Relaxed point defects in SnNb8O21 (P2/c)

Each is one defect in a periodic cell, named by the atoms that it adds and removes. Nearby atoms may have rearranged, and its site needn't be the most stable one. Unless it was free, the lattice is the bulk crystal's, which may come from another functional.

Nb in place of one O atom (Nb65O167Sn8, charge +2, atomic moments summing to 0.9 μB), loosely relaxed in r2SCAN:
240
Lattice="-0.3398 0 11.1555 -0.1699 -9.7872 5.5777 27.1644 0 -0.1131" pbc="T T T"
O 14.79 -0.374 0.44
Nb 16.429 -1.177 0.955
O 4.797 -0.289 1.214
O 22.254 -0.257 1.471
O 3.619 -2.839 1.748
Nb 10.662 -1.196 1.72
O 8.728 -2.115 1.833
O 25.745 -2.104 2.108
O 12.301 -0.385 2.228
O 20.879 -2.884 2.287
O 15.913 -2.205 2.413
O 24.54 -4.498 2.695
Nb 4.445 -1.32 2.699
Nb 22.581 -3.584 2.8
O 2.499 -0.419 2.859
O 11.084 -2.69 3.049
O 19.533 -5.151 3.095
O 19.535 -0.257 3.094
O 14.701 -4.513 3.227
O 6.147 -2.021 3.163
O 1.235 -2.714 3.368
Nb 25.279 -6.07 3.59
O 9.742 -5.251 3.554
O 18.268 -2.781 3.621
Nb 25.305 -1.125 3.598
O 9.748 -0.358 3.554
Nb 7.83 -6.173 3.704
Nb 16.342 -3.709 3.743
O 23.374 -2.037 3.708
Nb 7.867 -1.269 3.711
O 4.806 -4.606 3.971
Sn 13.46 -6.039 4.119
Sn 13.459 -1.143 4.125
O 27.028 -0.406 4.062
O 22.15 -4.583 4.273
O -0.131 -5.531 4.446
Nb 19.067 -6.149 4.543
Nb 10.568 -3.733 4.504
O 3.552 -2.072 4.549
Nb 19.05 -1.249 4.542
O 8.642 -7.696 4.623
O 3.538 -6.985 4.608
O 8.656 -2.799 4.63
Nb 1.593 -1.105 4.645
O 17.169 -5.232 4.694
O 17.165 -0.336 4.694
Nb 1.657 -6.098 4.782
O 25.607 -7.643 4.912
O 25.654 -2.681 4.872
O 12.215 -4.523 5.02
O 20.796 -6.872 5.065
O 20.779 -1.966 5.076
O 15.834 -7.568 5.197
O 7.392 -5.172 5.158
O 15.833 -2.673 5.199
O 7.386 -0.279 5.155
Nb 4.395 -3.6 5.438
O 2.359 -9.429 5.508
Nb 4.382 -8.547 5.467
O 24.402 -5.227 5.469
O 2.472 -4.432 5.493
O 24.428 -0.33 5.458
Nb 22.474 -6.115 5.585
Nb 22.457 -1.201 5.559
O 10.994 -7.117 5.842
O 11.002 -2.223 5.838
O 19.447 -9.507 5.883
O 19.447 -4.614 5.884
O 6.061 -7.806 5.965
O 14.619 -5.27 6.016
O 6.092 -2.876 5.963
O 14.618 -0.375 6.018
O 1.094 -2.132 6.091
O 9.665 -9.453 6.345
O 9.673 -4.558 6.344
Nb 25.082 -3.616 6.333
Nb 25.143 -8.637 6.363
O 18.186 -6.987 6.408
O 18.182 -2.094 6.41
Nb 7.784 -8.544 6.499
O 23.304 -7.665 6.515
Nb 16.261 -6.066 6.528
Nb 7.781 -3.644 6.5
O 23.235 -2.767 6.507
Nb 16.261 -1.171 6.535
O 26.936 -9.294 6.784
O 4.67 -5.17 6.771
O 4.68 -0.295 6.785
Sn 13.369 -8.646 6.913
O 26.795 -4.341 6.876
Sn 13.367 -3.753 6.915
O 22.052 -5.146 7.07
O 22.06 -0.235 7.055
Nb 1.596 -8.861 7.242
Nb 1.565 -3.666 7.236
Nb 18.967 -8.521 7.331
O 3.415 -7.724 7.275
Nb 10.487 -6.085 7.301
Nb 18.971 -3.625 7.333
O 3.475 -2.811 7.327
Nb 10.488 -1.188 7.291
O 8.561 -7.009 7.419
O 8.576 -2.116 7.424
O 17.082 -9.431 7.482
Nb 0.415 -6.21 7.455
O 17.079 -4.539 7.485
O 25.66 -6.913 7.622
O 25.541 -2.124 7.675
O 12.129 -5.279 7.813
O 12.131 -0.383 7.812
O 7.296 -9.53 7.947
O 20.695 -7.764 7.854
O 7.29 -4.639 7.945
O 20.68 -2.882 7.885
O 15.748 -7.101 7.986
O 15.744 -2.209 7.989
Nb 4.252 -6.2 8.214
O 24.364 -9.353 8.253
Nb 22.377 -8.506 8.332
O 2.184 -5.392 8.268
O 24.319 -4.503 8.285
Nb 4.273 -1.298 8.276
Nb 22.371 -3.605 8.398
O 2.311 -0.392 8.377
O 10.914 -7.584 8.633
O 10.921 -2.69 8.629
O 1.089 -7.665 8.743
O 5.937 -6.906 8.745
O 19.359 -5.157 8.674
O 19.363 -0.261 8.674
O 14.528 -9.404 8.808
O 14.528 -4.516 8.809
O 5.972 -2.02 8.753
O 1.109 -2.822 8.895
O 9.571 -5.253 9.133
O 9.581 -0.356 9.135
O 18.099 -7.677 9.203
O 18.092 -2.783 9.2
Nb 25.133 -1.161 9.158
Nb 16.168 -8.596 9.32
O 23.229 -6.958 9.27
Nb 7.667 -6.169 9.275
Nb 25.028 -6.02 9.271
Nb 16.167 -3.711 9.319
O 23.202 -2.069 9.304
Nb 7.688 -1.271 9.281
O 4.464 -4.666 9.54
O 4.605 -9.527 9.577
O -0.222 -5.513 9.552
Sn 13.285 -6.041 9.705
Sn 13.284 -1.144 9.696
O -0.286 -0.5 9.733
O 21.966 -9.463 9.837
O 21.975 -4.605 9.873
Nb 10.394 -8.614 10.091
O 3.317 -7.032 10.117
Nb 18.891 -6.149 10.124
Nb 10.394 -3.726 10.077
O 3.382 -2.102 10.125
Nb 1.398 -1.364 10.13
Nb 18.876 -1.253 10.117
O 8.466 -7.696 10.204
O 8.476 -2.804 10.205
Nb 1.521 -6.176 10.334
O 16.999 -5.233 10.273
O 16.998 -0.339 10.271
O 25.501 -7.598 10.487
O 25.51 -2.725 10.482
O 12.036 -9.414 10.601
O 12.036 -4.525 10.602
O 20.617 -6.877 10.668
O 7.203 -5.182 10.726
O 20.603 -1.993 10.661
O 7.214 -0.289 10.737
O 15.662 -7.565 10.778
O 15.663 -2.675 10.778
O 24.291 -5.231 11.035
Nb 4.163 -3.657 11.049
O 24.259 -0.38 11.036
Nb 4.18 -8.585 11.075
Nb 22.294 -1.282 11.144
O 2.21 -9.415 11.196
Nb 22.298 -6.149 11.188
O 2.179 -4.584 11.172
O 10.819 -7.114 11.42
O 10.827 -2.225 11.416
O 19.272 -9.503 11.462
O 19.276 -4.613 11.463
O 5.863 -2.945 11.51
O 5.86 -7.803 11.555
O 14.45 -5.267 11.595
O 1.008 -2.181 11.722
O 0.934 -7.089 11.772
O 9.489 -9.45 11.923
O 9.482 -4.559 11.92
Nb 25.069 -8.596 11.968
O 18.016 -6.986 11.993
Nb 25.073 -3.648 11.99
O 18.015 -2.093 11.991
Nb 7.59 -8.528 12.072
O 23.147 -7.668 12.087
Nb 16.095 -6.061 12.111
Nb 7.601 -3.645 12.071
O 23.127 -2.797 12.082
O 4.48 -5.206 12.346
Sn 13.199 -8.645 12.494
O 26.766 -4.422 12.474
Sn 13.198 -3.751 12.489
O -0.386 -9.298 12.587
O 21.906 -5.156 12.657
Nb 18.817 -8.512 12.916
O 3.238 -7.706 12.941
Nb 10.312 -6.079 12.88
Nb 18.815 -3.621 12.914
O 8.383 -7.005 12.997
O 16.915 -9.433 13.062
Nb 1.345 -8.606 13.141
O 16.914 -4.536 13.061
Nb 1.347 -3.712 13.076
O 25.43 -7.027 13.281
O 20.54 -7.78 13.446
O 11.954 -5.273 13.388
O 7.129 -9.53 13.519
O 7.125 -4.638 13.517
O 15.577 -7.1 13.565
O 24.179 -9.395 13.832
Nb 4.056 -6.16 13.849
Nb 22.24 -8.5 13.954
O 2.134 -5.244 13.99
O 10.745 -7.58 14.205
O 5.763 -6.892 14.343
O 14.362 -9.407 14.383
O 0.907 -7.656 14.638
O 17.932 -7.676 14.779
Nb 16.002 -8.599 14.892
O 23.061 -6.945 14.868
O 4.436 -9.525 15.131
O 21.824 -9.495 15.429
Nb 10.227 -8.615 15.66
O 11.871 -9.412 16.175

Nb in place of one O atom (Nb65O167Sn8, charge +4, atomic moments summing to 0.8 μB), loosely relaxed in r2SCAN:
240
Lattice="-0.3398 0 11.1555 -0.1699 -9.7872 5.5777 27.1644 0 -0.1131" pbc="T T T"
O 14.778 -0.363 0.455
Nb 16.433 -1.165 0.973
O 22.226 -0.298 1.446
O 4.779 -0.191 1.427
O 3.601 -2.914 1.691
Nb 10.668 -1.138 1.801
O 8.678 -1.995 1.854
O 25.742 -2.204 2.092
O 20.874 -2.894 2.275
O 12.276 -0.307 2.264
O 15.902 -2.205 2.417
O 24.512 -4.558 2.649
Nb 22.562 -3.64 2.762
Nb 4.385 -1.549 2.783
O 2.493 -0.377 2.805
O 19.524 -5.15 3.099
O 11.019 -2.627 3.094
O 6.164 -2.022 3.117
O 19.52 -0.257 3.101
O 14.704 -4.499 3.234
O 1.245 -2.751 3.269
Nb 25.267 -6.11 3.542
Nb 25.265 -1.217 3.541
O 9.73 -5.21 3.595
O 18.257 -2.778 3.625
O 9.687 -0.274 3.57
Nb 7.832 -6.088 3.721
O 23.383 -2.104 3.69
Nb 16.356 -3.693 3.768
Nb 7.889 -1.228 3.753
O 4.758 -4.565 3.864
O 27.025 -0.473 4.039
O 27.032 -5.435 4.123
Sn 13.501 -6.022 4.167
O 22.142 -4.628 4.245
Sn 13.489 -1.113 4.187
O 3.556 -7.042 4.452
Nb 19.059 -6.144 4.548
O 3.502 -2.166 4.504
Nb 1.579 -6.113 4.617
Nb 10.582 -3.696 4.578
Nb 19.063 -1.252 4.554
Nb 1.549 -1.188 4.589
O 8.579 -7.656 4.668
O 17.161 -5.225 4.704
O 8.601 -2.756 4.654
O 17.157 -0.331 4.704
O 25.683 -7.658 4.886
O 25.675 -2.745 4.885
O 12.212 -4.489 5.02
O 20.775 -6.898 5.056
O 20.777 -2.004 5.064
O 15.817 -7.556 5.206
O 7.366 -5.148 5.198
O 15.81 -2.659 5.206
O 7.378 -0.259 5.198
Nb 4.248 -8.593 5.32
O 24.421 -5.279 5.434
O 24.419 -0.383 5.43
Nb 22.463 -6.152 5.546
O 2.357 -4.56 5.543
Nb 4.341 -3.737 5.458
O 2.428 -9.47 5.628
Nb 22.479 -1.286 5.563
O 10.977 -7.067 5.849
O 19.437 -9.517 5.89
O 19.439 -4.621 5.888
O 10.968 -2.176 5.869
O 14.62 -5.254 6.024
O 5.988 -2.945 5.976
O 14.609 -0.36 6.031
O 1.153 -2.2 6.096
O 5.912 -7.916 6.16
O 1.425 -7.152 6.176
Nb 25.116 -8.605 6.322
Nb 25.175 -3.73 6.331
O 9.621 -9.394 6.398
O 18.172 -6.99 6.411
O 9.649 -4.501 6.369
O 18.17 -2.096 6.413
Nb 7.838 -8.449 6.478
O 23.293 -7.715 6.475
O 4.642 -5.385 6.523
Nb 7.76 -3.578 6.534
O 23.302 -2.829 6.478
Nb 16.271 -6.059 6.554
Nb 16.27 -1.16 6.553
O 4.709 -0.391 6.751
O 26.876 -9.412 6.869
O 26.919 -4.489 6.853
Sn 13.424 -8.605 6.965
O 22.052 -5.182 7.032
Sn 13.444 -3.712 6.97
O 22.063 -0.295 7.038
Nb 18.97 -8.519 7.338
Nb 10.521 -6.027 7.321
Nb 1.429 -3.713 7.341
Nb 18.981 -3.623 7.338
O 3.468 -2.927 7.312
Nb 10.483 -1.14 7.34
Nb 1.373 -8.743 7.395
O 8.561 -6.94 7.411
O 8.535 -2.046 7.435
O 17.072 -9.429 7.492
O 17.077 -4.536 7.492
O 25.603 -7.091 7.673
O 25.588 -2.201 7.678
O 20.697 -7.793 7.85
O 12.148 -5.232 7.808
O 12.113 -0.333 7.828
O 20.704 -2.896 7.851
O 15.73 -7.098 7.995
O 7.307 -4.534 8
O 15.736 -2.203 7.993
O 7.12 -9.306 8.063
O 24.325 -9.452 8.229
Nb 5.187 -8.42 8.249
O 24.328 -4.561 8.216
Nb 4.246 -1.405 8.238
Nb 22.369 -8.576 8.34
Nb 4.199 -5.857 8.253
O 2.282 -5.27 8.373
Nb 22.392 -3.645 8.353
O 2.344 -0.371 8.356
O 10.879 -7.522 8.654
O 6.105 -6.725 8.686
O 19.351 -5.149 8.677
O 10.895 -2.628 8.664
O 19.351 -0.255 8.678
O 14.526 -9.387 8.815
O 14.534 -4.493 8.811
O 5.965 -2.006 8.754
O 1.148 -7.622 8.862
O 1.075 -2.742 8.868
Nb 25.027 -6.138 9.108
Nb 25.122 -1.208 9.127
O 18.084 -7.671 9.2
O 9.615 -5.176 9.161
O 18.087 -2.776 9.2
O 9.549 -0.307 9.171
Nb 16.181 -8.589 9.345
O 23.198 -7.009 9.258
Nb 16.188 -3.694 9.345
O 23.219 -2.105 9.269
Nb 7.669 -1.213 9.328
Nb 7.809 -6.017 9.375
O 3.747 -7.397 9.609
O 4.777 -4.557 9.558
O 4.695 -9.754 9.682
O 26.773 -5.333 9.682
Sn 13.311 -1.116 9.741
O 21.956 -9.533 9.83
Sn 13.316 -6.004 9.753
O 21.969 -4.64 9.823
O -0.283 -0.494 9.752
Nb 10.407 -8.536 10.145
Nb 1.259 -6.072 10.137
Nb 18.891 -6.145 10.127
O 3.37 -2.128 10.081
Nb 18.887 -1.248 10.128
O 8.443 -7.631 10.243
Nb 10.431 -3.618 10.168
O 8.449 -2.743 10.247
Nb 1.406 -1.25 10.17
O 16.988 -5.225 10.283
O 16.986 -0.333 10.281
O 25.505 -7.64 10.459
O 25.498 -2.744 10.465
O 12.016 -9.378 10.61
O 20.6 -6.9 10.639
O 12.042 -4.467 10.613
O 20.603 -2.011 10.635
O 15.644 -7.553 10.787
O 7.204 -5.107 10.816
O 15.644 -2.661 10.786
O 7.175 -0.251 10.795
O 24.227 -5.279 11.014
O 24.249 -0.386 11.005
O 2.213 -9.486 11.138
O 2.237 -4.642 11.093
Nb 4.166 -3.645 11.052
Nb 22.303 -1.296 11.119
Nb 4.143 -8.604 11.213
Nb 22.296 -6.175 11.15
O 10.795 -7.048 11.446
O 19.267 -9.516 11.469
O 19.267 -4.619 11.465
O 10.828 -2.14 11.459
O 5.836 -7.828 11.551
O 1.032 -7.141 11.62
O 14.446 -5.251 11.609
O 5.817 -2.864 11.583
O 1.012 -2.249 11.652
Nb 25.016 -8.625 11.909
Nb 25.006 -3.737 11.905
O 9.473 -9.393 11.953
O 18.004 -6.989 11.992
O 9.475 -4.474 11.974
O 18.002 -2.095 11.991
Nb 7.609 -8.494 12.12
O 23.131 -7.719 12.054
Nb 16.099 -6.058 12.131
Nb 7.576 -3.547 12.118
O 23.123 -2.833 12.054
O 4.536 -5.239 12.278
O 26.758 -9.363 12.424
O 26.741 -4.502 12.426
Sn 13.239 -8.61 12.548
O 21.875 -5.188 12.623
Sn 13.261 -3.716 12.554
O 3.287 -7.724 12.819
Nb 18.815 -8.512 12.918
Nb 10.31 -6.005 12.926
Nb 18.807 -3.622 12.915
Nb 1.289 -8.658 12.982
O 8.358 -6.951 13.023
Nb 1.274 -3.803 12.972
O 16.907 -9.427 13.07
O 16.908 -4.535 13.071
O 25.417 -7.086 13.249
O 20.544 -7.795 13.428
O 11.947 -5.224 13.407
O 7.103 -9.471 13.567
O 15.562 -7.095 13.574
O 7.112 -4.558 13.564
O 24.177 -9.45 13.802
Nb 4.097 -6.142 13.802
Nb 22.233 -8.548 13.923
O 2.125 -5.31 13.944
O 10.712 -7.537 14.226
O 14.356 -9.385 14.389
O 5.764 -6.87 14.372
O 0.908 -7.65 14.468
O 17.919 -7.672 14.777
Nb 16.013 -8.589 14.918
O 23.057 -7.003 14.85
O 4.5 -9.597 15.116
O 21.806 -9.532 15.4
Nb 10.24 -8.57 15.69
O 11.856 -9.379 16.184

Nb in place of one O atom (Nb65O167Sn8, charge +6, atomic moments summing to 0.9 μB), loosely relaxed in r2SCAN:
240
Lattice="-0.3398 0 11.1555 -0.1699 -9.7872 5.5777 27.1644 0 -0.1131" pbc="T T T"
O 14.819 -0.398 0.366
Nb 16.48 -1.185 0.951
O 22.201 -0.292 1.519
Nb 10.734 -1.143 1.689
O 8.69 -2.073 1.758
O 3.598 -2.79 1.857
O 12.331 -0.336 2.106
O 25.732 -2.181 2.159
O 20.868 -2.896 2.284
O 15.908 -2.216 2.381
O 24.487 -4.549 2.724
Nb 22.54 -3.653 2.82
O 11.038 -2.666 2.963
O 6.06 -1.646 3.023
O 2.381 -0.4 2.951
O 19.535 -5.167 3.065
Nb 4.16 -1.413 3.079
O 19.53 -0.276 3.064
O 14.733 -4.505 3.153
O 9.753 -5.219 3.425
O 1.224 -2.733 3.439
Nb 7.822 -6.024 3.5
Nb 8.022 -1.327 3.539
O 9.764 -0.355 3.461
Nb 25.239 -6.107 3.608
O 18.261 -2.793 3.591
Nb 25.204 -1.22 3.602
Nb 16.389 -3.708 3.743
O 23.357 -2.105 3.751
O 4.722 -4.58 4.034
Sn 13.606 -6.064 4.102
Sn 13.572 -1.151 4.128
O 26.941 -0.446 4.185
O 27.007 -5.435 4.251
O 22.109 -4.622 4.308
O 8.657 -7.643 4.419
Nb 19.079 -6.159 4.521
Nb 10.644 -3.732 4.474
Nb 19.081 -1.265 4.523
O 3.593 -7.015 4.634
O 8.563 -2.773 4.591
Nb 1.543 -6.105 4.725
O 17.173 -5.246 4.665
O 3.497 -2.127 4.713
O 17.172 -0.351 4.668
Nb 1.43 -1.162 4.767
O 25.659 -7.658 4.95
O 12.249 -4.531 4.874
O 25.652 -2.751 4.949
O 20.773 -6.912 5.072
O 7.385 -5.177 5.052
O 20.769 -2.022 5.083
O 15.815 -7.582 5.171
O 15.816 -2.682 5.173
Nb 4.262 -8.601 5.432
O 24.391 -5.276 5.505
O 24.38 -0.382 5.507
Nb 22.442 -6.138 5.613
Nb 22.451 -1.279 5.635
O 2.451 -9.472 5.727
O 11.006 -7.103 5.687
O 2.322 -4.551 5.681
Nb 4.311 -3.833 5.684
O 10.975 -2.218 5.734
O 19.448 -9.527 5.854
O 14.646 -5.284 5.944
O 19.447 -4.632 5.856
O 5.997 -2.967 5.974
O 14.635 -0.389 5.952
Nb 7.966 -8.365 6.089
O 9.696 -9.408 6.195
O 9.659 -4.557 6.236
O 5.998 -7.968 6.316
O 1.444 -7.156 6.31
O 1.08 -2.19 6.264
Nb 25.065 -8.586 6.385
O 18.173 -7.008 6.376
Nb 7.756 -3.669 6.433
Nb 25.142 -3.721 6.397
O 18.173 -2.111 6.381
O 23.262 -7.711 6.537
Nb 16.305 -6.075 6.529
O 23.287 -2.827 6.541
Nb 16.3 -1.178 6.529
O 4.573 -5.38 6.849
Sn 13.531 -8.614 6.896
Sn 13.509 -3.729 6.913
O 4.623 -0.296 6.857
O 26.816 -9.41 6.972
O 26.885 -4.491 6.964
O 22.029 -5.185 7.101
O 22.031 -0.3 7.111
Nb 10.577 -6.083 7.181
Nb 10.514 -1.171 7.223
O 4.43 -9.566 7.305
Nb 19 -8.532 7.309
O 8.524 -6.958 7.28
Nb 19.009 -3.632 7.311
O 8.537 -2.158 7.337
O 3.435 -2.883 7.407
O 17.089 -9.441 7.455
Nb 1.292 -8.722 7.492
O 17.093 -4.548 7.454
Nb 1.378 -3.726 7.471
O 7.489 -9.529 7.681
O 25.582 -7.089 7.737
O 12.171 -5.27 7.664
O 25.572 -2.189 7.746
O 12.108 -0.334 7.653
O 7.156 -4.682 7.848
O 20.691 -7.789 7.869
O 20.707 -2.9 7.866
O 15.734 -7.11 7.959
O 15.738 -2.214 7.961
O 24.284 -9.444 8.297
O 24.311 -4.558 8.294
Nb 4.19 -1.348 8.305
Nb 5.883 -8.861 8.431
Nb 22.363 -8.545 8.434
Nb 22.391 -3.644 8.425
O 10.868 -7.563 8.501
O 2.305 -5.247 8.472
O 10.917 -2.661 8.521
O 2.298 -0.367 8.482
O 19.363 -5.167 8.643
O 19.366 -0.273 8.64
O 14.56 -9.405 8.735
Nb 4.207 -5.742 8.682
O 14.56 -4.51 8.733
O 5.942 -1.986 8.723
O 5.874 -6.982 8.846
O 1.109 -7.649 8.97
O 9.605 -5.18 9.031
O 1.066 -2.753 9.022
O 9.583 -0.32 8.993
Nb 7.673 -1.237 9.134
O 18.09 -7.686 9.168
Nb 25.088 -6.109 9.186
Nb 7.867 -6.013 9.186
O 18.094 -2.793 9.166
Nb 25.092 -1.202 9.191
Nb 16.213 -8.605 9.319
O 23.202 -7.001 9.329
Nb 16.22 -3.716 9.315
O 23.212 -2.1 9.332
O 4.778 -4.331 9.632
Sn 13.392 -6.039 9.69
O 26.839 -5.392 9.732
Sn 13.444 -1.17 9.677
O 26.854 -0.477 9.743
O 4.519 -9.497 9.769
O 21.928 -9.524 9.904
O 21.953 -4.628 9.895
Nb 10.462 -8.552 10.044
O 8.457 -7.622 10.061
O 3.401 -6.965 10.107
Nb 18.915 -6.162 10.096
Nb 10.49 -3.62 10.063
O 8.447 -2.748 10.126
Nb 18.912 -1.264 10.095
O 7.03 -9.709 10.156
O 17.008 -5.247 10.243
O 3.361 -2.068 10.205
O 17.005 -0.352 10.24
Nb 1.35 -6.104 10.321
Nb 1.356 -1.244 10.281
O 12.059 -9.396 10.456
O 25.482 -7.643 10.527
O 12.071 -4.493 10.463
O 25.497 -2.747 10.529
O 7.186 -5.144 10.642
O 20.605 -2.021 10.648
O 7.191 -0.186 10.554
O 20.611 -6.914 10.653
O 15.652 -2.688 10.748
O 15.646 -7.579 10.753
O 24.23 -5.275 11.074
O 24.222 -0.387 11.073
Nb 22.295 -6.175 11.194
Nb 22.281 -1.27 11.195
O 2.139 -9.452 11.274
O 10.795 -7.095 11.324
O 2.195 -4.566 11.256
Nb 4.09 -3.487 11.311
O 10.854 -2.151 11.325
O 19.279 -9.522 11.432
Nb 4.039 -8.435 11.371
O 19.282 -4.633 11.432
O 14.476 -5.275 11.525
O 5.785 -7.794 11.577
O 5.842 -2.833 11.587
O 9.406 -9.497 11.718
O 0.973 -7.113 11.801
O 9.498 -4.506 11.816
O 0.989 -2.207 11.811
Nb 7.622 -8.491 11.911
Nb 7.613 -3.595 11.894
Nb 24.976 -8.619 11.972
O 18.007 -7.004 11.956
Nb 24.961 -3.714 11.967
O 18.007 -2.114 11.954
O 23.119 -7.719 12.121
Nb 16.131 -6.076 12.102
O 23.113 -2.825 12.118
O 4.486 -5.164 12.4
Sn 13.315 -8.615 12.476
Sn 13.353 -3.715 12.488
O 26.711 -9.368 12.554
O 26.698 -4.481 12.564
O 21.874 -5.193 12.675
Nb 10.368 -6.009 12.824
Nb 18.835 -8.526 12.887
O 8.33 -6.992 12.852
Nb 18.827 -3.642 12.885
O 16.924 -9.438 13.029
O 3.22 -7.684 13.026
O 16.923 -4.547 13.03
Nb 1.221 -8.661 13.127
Nb 1.197 -3.767 13.102
O 11.99 -5.237 13.237
O 7.13 -9.588 13.281
O 25.403 -7.074 13.317
O 20.535 -7.79 13.443
O 7.094 -4.553 13.408
O 15.567 -7.101 13.541
O 24.146 -9.444 13.875
Nb 4.057 -6.084 13.934
Nb 22.213 -8.542 13.99
O 10.763 -7.552 14.063
O 2.081 -5.282 14.087
O 14.393 -9.403 14.296
O 5.754 -6.875 14.358
O 0.887 -7.654 14.635
O 17.922 -7.686 14.744
Nb 16.047 -8.605 14.89
O 23.042 -6.995 14.909
O 4.503 -9.551 15.209
O 21.781 -9.518 15.47
Nb 10.359 -8.632 15.524
O 11.959 -9.408 16.01
